Relaxed crystal structures

BiO(NO3) (Aem2), relaxed in r2SCAN+rVV10:
{"group": "Aem2", "cell": {"a": 9.434, "b": 5.762, "c": 5.763}, "sites": [["Bi", "4c", 0.1285, 0.25, 0], ["N", "4c", 0.3586, 0.25, 0.3599], ["O", "4a", 0, 0, 0.2079], ["O", "4c", 0.4629, 0.25, 0.4771], ["O", "8d", 0.2975, 0.0626, 0.2906]]}

Bi7RuO8(NO3)8 (Cm), relaxed in r2SCAN+rVV10:
{"group": "Cm", "cell": {"a": 11.38, "b": 11.671, "c": 9.225, "beta": 92.07}, "sites": [["Ru", "2a", 0.9778, 0, 0.0208], ["Bi", "2a", 0.4921, 0, 0.1206], ["Bi", "4b", 0.2652, 0.248, 0.1415], ["Bi", "2a", 0.2406, 0, 0.8654], ["Bi", "2a", 0.7261, 0, 0.8626], ["Bi", "4b", -0.0001, 0.2532, 0.8514], ["N", "2a", 0.2948, 0, 0.3665], ["N", "2a", 0.68, 0, 0.3627], ["N", "4b", 0.4882, 0.3193, 0.2839], ["N", "2a", 0.4344, 0, 0.6427], ["N", "2a", 0.9537, 0, 0.6728], ["N", "4b", 0.1741, 0.2511, 0.6216], ["O", "2a", 0.2384, 0, 0.4739], ["O", "2a", 0.7267, 0, 0.4818], ["O", "4b", 0.4704, 0.2399, 0.1854], ["O", "2a", 0.4959, 0, 0.5393], ["O", "2a", 1.0606, 0, 0.6539], ["O", "4b", 0.2509, 0.2441, 0.5371], ["O", "4b", 0.0884, 0.1508, 0.3147], ["O", "4b", 0.651, 0.0925, 0.2958], ["O", "4b", 0.3307, 0.0922, 0.3074], ["O", "4b", 0.8989, 0.138, 0.3347], ["O", "4b", 0.3981, 0.0919, 0.7013], ["O", "4b", 0.898, 0.0925, 0.6865], ["O", "4b", 0.1987, 0.2408, 0.7639], ["O", "4b", 0.5677, 0.2309, 0.5903], ["O", "4b", 0.0961, 0.115, -0.013], ["O", "4b", 0.3487, 0.1208, -0.0032], ["O", "4b", 0.601, 0.1155, -0.0263], ["O", "4b", 0.8472, 0.1131, 0.0001]]}

BiO(NO3) (Aem2), no spin, relaxed in r2SCAN+rVV10:
{"group": "Aem2", "cell": {"a": 9.434, "b": 5.762, "c": 5.763}, "sites": [["Bi", "4c", 0.1285, 0.25, 0], ["N", "4c", 0.3586, 0.25, 0.3599], ["O", "4a", 0, 0, 0.2079], ["O", "4c", 0.4629, 0.25, 0.4771], ["O", "8d", 0.2975, 0.0626, 0.2906]]}

Bi7MoO8(NO3)8 (Cm), relaxed in r2SCAN+rVV10:
{"group": "Cm", "cell": {"a": 11.225, "b": 11.238, "c": 9.612, "beta": 90.96}, "sites": [["Mo", "2a", 0.9993, 0, 0.1194], ["Bi", "2a", 0.4929, 0, 0.1413], ["Bi", "4b", 0.25, 0.2575, 0.1276], ["Bi", "2a", 0.2405, 0, 0.8715], ["Bi", "2a", 0.7349, 0, 0.8769], ["Bi", "4b", -0.0096, 0.2507, 0.8797], ["N", "2a", 0.1657, 0, 0.3222], ["N", "2a", 0.6878, 0, 0.3629], ["N", "4b", 0.4288, 0.2923, 0.3524], ["N", "2a", 0.4205, 0, 0.6338], ["N", "2a", 0.9601, 0, 0.6925], ["N", "4b", 0.1919, 0.2787, 0.6611], ["O", "2a", 0.2273, 0, 0.4247], ["O", "2a", 0.7605, 0, 0.455], ["O", "4b", 0.4813, 0.3138, 0.4584], ["O", "2a", 0.4627, 0, 0.52], ["O", "2a", 1.0676, 0, 0.6698], ["O", "4b", 0.2259, 0.2295, 0.5585], ["O", "4b", 0.1235, 0.0934, 0.2582], ["O", "4b", 0.6461, 0.0965, 0.3084], ["O", "4b", 0.3962, 0.1886, 0.3144], ["O", "4b", 0.8961, 0.1236, 0.2648], ["O", "4b", 0.3948, 0.0958, 0.6993], ["O", "4b", 0.9027, 0.0958, 0.7068], ["O", "4b", 0.2051, 0.2292, 0.786], ["O", "4b", 0.6409, 0.1223, 0.6623], ["O", "4b", 0.0966, 0.1167, -0.0049], ["O", "4b", 0.3582, 0.125, 0.0104], ["O", "4b", 0.6045, 0.1191, 0.0099], ["O", "4b", 0.8649, 0.1192, 0.0007]]}

Bi6RhThO8(NO3)8 (Cm), relaxed in r2SCAN+rVV10:
{"group": "Cm", "cell": {"a": 11.359, "b": 11.512, "c": 9.36, "beta": 89.41}, "sites": [["Rh", "2a", 0.9887, 0, 0.1332], ["Bi", "2a", 0.4955, 0, 0.1447], ["Bi", "4b", 0.2416, 0.2506, 0.1254], ["Bi", "2a", 0.2397, 0, 0.879], ["Th", "2a", 0.7428, 0, 0.8614], ["Bi", "4b", 0.9929, 0.248, 0.8842], ["N", "2a", 0.1983, 0, 0.3099], ["N", "2a", 0.6783, 0, 0.3705], ["N", "4b", 0.4453, 0.2873, 0.3355], ["N", "2a", 0.427, 0, 0.64], ["N", "2a", 0.9402, 0, 0.6415], ["N", "4b", 0.1845, 0.251, 0.6375], ["O", "2a", 0.3012, 0, 0.3482], ["O", "2a", 0.7322, 0, 0.4794], ["O", "4b", 0.4839, 0.2576, 0.4483], ["O", "2a", 0.4886, 0, 0.5348], ["O", "2a", 1.0086, 0, 0.5453], ["O", "4b", 0.2398, 0.2544, 0.5286], ["O", "4b", 0.1428, 0.0929, 0.2862], ["O", "4b", 0.6453, 0.0934, 0.3078], ["O", "4b", 0.4444, 0.2168, 0.2258], ["O", "4b", 0.9006, 0.114, 0.3121], ["O", "4b", 0.3924, 0.094, 0.7003], ["O", "4b", 0.8986, 0.0935, 0.6999], ["O", "4b", 0.1433, 0.1593, 0.6917], ["O", "4b", 0.6608, 0.1547, 0.7119], ["O", "4b", 0.107, 0.1312, 0.002], ["O", "4b", 0.3496, 0.1209, 0.0045], ["O", "4b", 0.605, 0.1178, 0.0005], ["O", "4b", 0.8529, 0.1274, -0.0071]]}

Bi6ThTcO8(NO3)8 (Cm), relaxed in r2SCAN+rVV10:
{"group": "Cm", "cell": {"a": 11.412, "b": 11.59, "c": 9.325, "beta": 88.88}, "sites": [["Tc", "2a", 0.985, 0, 0.1293], ["Bi", "2a", 0.4932, 0, 0.145], ["Bi", "4b", 0.2386, 0.2489, 0.1255], ["Bi", "2a", 0.2408, 0, 0.8781], ["Th", "2a", 0.7395, 0, 0.8603], ["Bi", "4b", 0.9917, 0.2492, 0.8835], ["N", "2a", 0.2085, 0, 0.3171], ["N", "2a", 0.6782, 0, 0.3676], ["N", "4b", 0.4456, 0.2852, 0.3366], ["N", "2a", 0.4274, 0, 0.6422], ["N", "2a", 0.9406, 0, 0.6422], ["N", "4b", 0.1848, 0.2529, 0.6378], ["O", "2a", 0.3116, 0, 0.3533], ["O", "2a", 0.7332, 0, 0.4753], ["O", "4b", 0.4885, 0.2553, 0.4468], ["O", "2a", 0.4931, 0, 0.5402], ["O", "2a", 1.0121, 0, 0.5483], ["O", "4b", 0.2425, 0.2545, 0.5298], ["O", "4b", 0.1536, 0.0927, 0.2956], ["O", "4b", 0.6447, 0.0928, 0.3056], ["O", "4b", 0.4391, 0.2149, 0.2267], ["O", "4b", 0.9028, 0.1159, 0.3151], ["O", "4b", 0.3902, 0.0934, 0.7014], ["O", "4b", 0.8976, 0.0929, 0.6993], ["O", "4b", 0.1442, 0.1622, 0.6949], ["O", "4b", 0.6576, 0.1522, 0.708], ["O", "4b", 0.1032, 0.133, 0.0047], ["O", "4b", 0.3469, 0.1198, 0.0048], ["O", "4b", 0.601, 0.1171, -0.0016], ["O", "4b", 0.8475, 0.1293, 0.9898]]}

LaBi6RuO8(NO3)8 (Cm), relaxed in r2SCAN+rVV10:
{"group": "Cm", "cell": {"a": 11.457, "b": 11.364, "c": 9.418, "beta": 89.68}, "sites": [["Ru", "2a", 0.9663, 0, 0.1057], ["Bi", "2a", 0.4935, 0, 0.1554], ["Bi", "4b", 0.2123, 0.2491, 0.1192], ["Bi", "2a", 0.2365, 0, 0.8724], ["La", "2a", 0.7239, 0, 0.848], ["Bi", "4b", 0.9647, 0.2541, 0.8917], ["N", "2a", 0.2005, 0, 0.3063], ["N", "2a", 0.6866, 0, 0.3719], ["N", "4b", 0.4444, 0.2883, 0.3221], ["N", "2a", 0.4183, 0, 0.6346], ["N", "2a", 0.9574, 0, 0.6812], ["N", "4b", 0.186, 0.2747, 0.6648], ["O", "2a", 0.308, 0, 0.3195], ["O", "2a", 0.7493, 0, 0.4727], ["O", "4b", 0.4487, 0.2488, 0.44], ["O", "2a", 0.4647, 0, 0.5205], ["O", "2a", 1.0617, 0, 0.6534], ["O", "4b", 0.2003, 0.2113, 0.5645], ["O", "4b", 0.1446, 0.0947, 0.2984], ["O", "4b", 0.6488, 0.0947, 0.3136], ["O", "4b", 0.4775, 0.2289, 0.2119], ["O", "4b", 0.9053, 0.1089, 0.2972], ["O", "4b", 0.3895, 0.0947, 0.7002], ["O", "4b", 0.9005, 0.0946, 0.699], ["O", "4b", 0.2281, 0.2502, 0.7899], ["O", "4b", 0.6274, 0.1307, 0.66], ["O", "4b", 0.0944, 0.1228, 0.0026], ["O", "4b", 0.3416, 0.1213, 0.007], ["O", "4b", 0.5932, 0.1207, 0.0052], ["O", "4b", 0.8499, 0.124, 0.0017]]}

Bi7RuO8(NO3)8 (P2), relaxed in r2SCAN+rVV10:
{"group": "P2", "cell": {"a": 7.915, "b": 9.235, "c": 7.955, "beta": 89.9}, "sites": [["Ru", "1a", 0, 0.0492, 0], ["Bi", "1b", 0, 0.141, 0.5], ["Bi", "1c", 0.5, 0.1418, 0], ["Bi", "1d", 0.5, 0.1354, 0.5], ["Bi", "2e", 0.2547, 0.8654, 0.2519], ["Bi", "2e", 0.2514, 0.8652, 0.7447], ["N", "2e", 0.2436, 0.3584, 0.2494], ["N", "2e", 0.2534, 0.3591, 0.7566], ["N", "1a", 0, 0.6334, 0], ["N", "1b", 0, 0.6357, 0.5], ["N", "1c", 0.5, 0.6346, 0], ["N", "1d", 0.5, 0.6316, 0.5], ["O", "2e", 0.2537, 0.488, 0.2462], ["O", "2e", 0.2473, 0.4886, 0.7472], ["O", "1a", 0, 0.504, 0], ["O", "1b", 0, 0.5063, 0.5], ["O", "1c", 0.5, 0.5054, 0], ["O", "1d", 0.5, 0.5023, 0.5], ["O", "2e", 0.3808, 0.2787, 0.2497], ["O", "2e", 0.1059, 0.2907, 0.2519], ["O", "2e", 0.2513, 0.2795, 0.621], ["O", "2e", 0.2602, 0.2917, 0.8943], ["O", "2e", 0.138, 0.7072, 0.0006], ["O", "2e", 0.6375, 0.7057, 0.5022], ["O", "2e", 0.502, 0.7087, 0.1368], ["O", "2e", 0.0001, 0.7096, 0.6369], ["O", "2e", 0.0086, 1.0037, 0.7582], ["O", "2e", 0.2472, 1.0016, 0.0075], ["O", "2e", 0.5066, -0.0038, 0.256], ["O", "2e", 0.7592, -0.0033, 0.507]]}
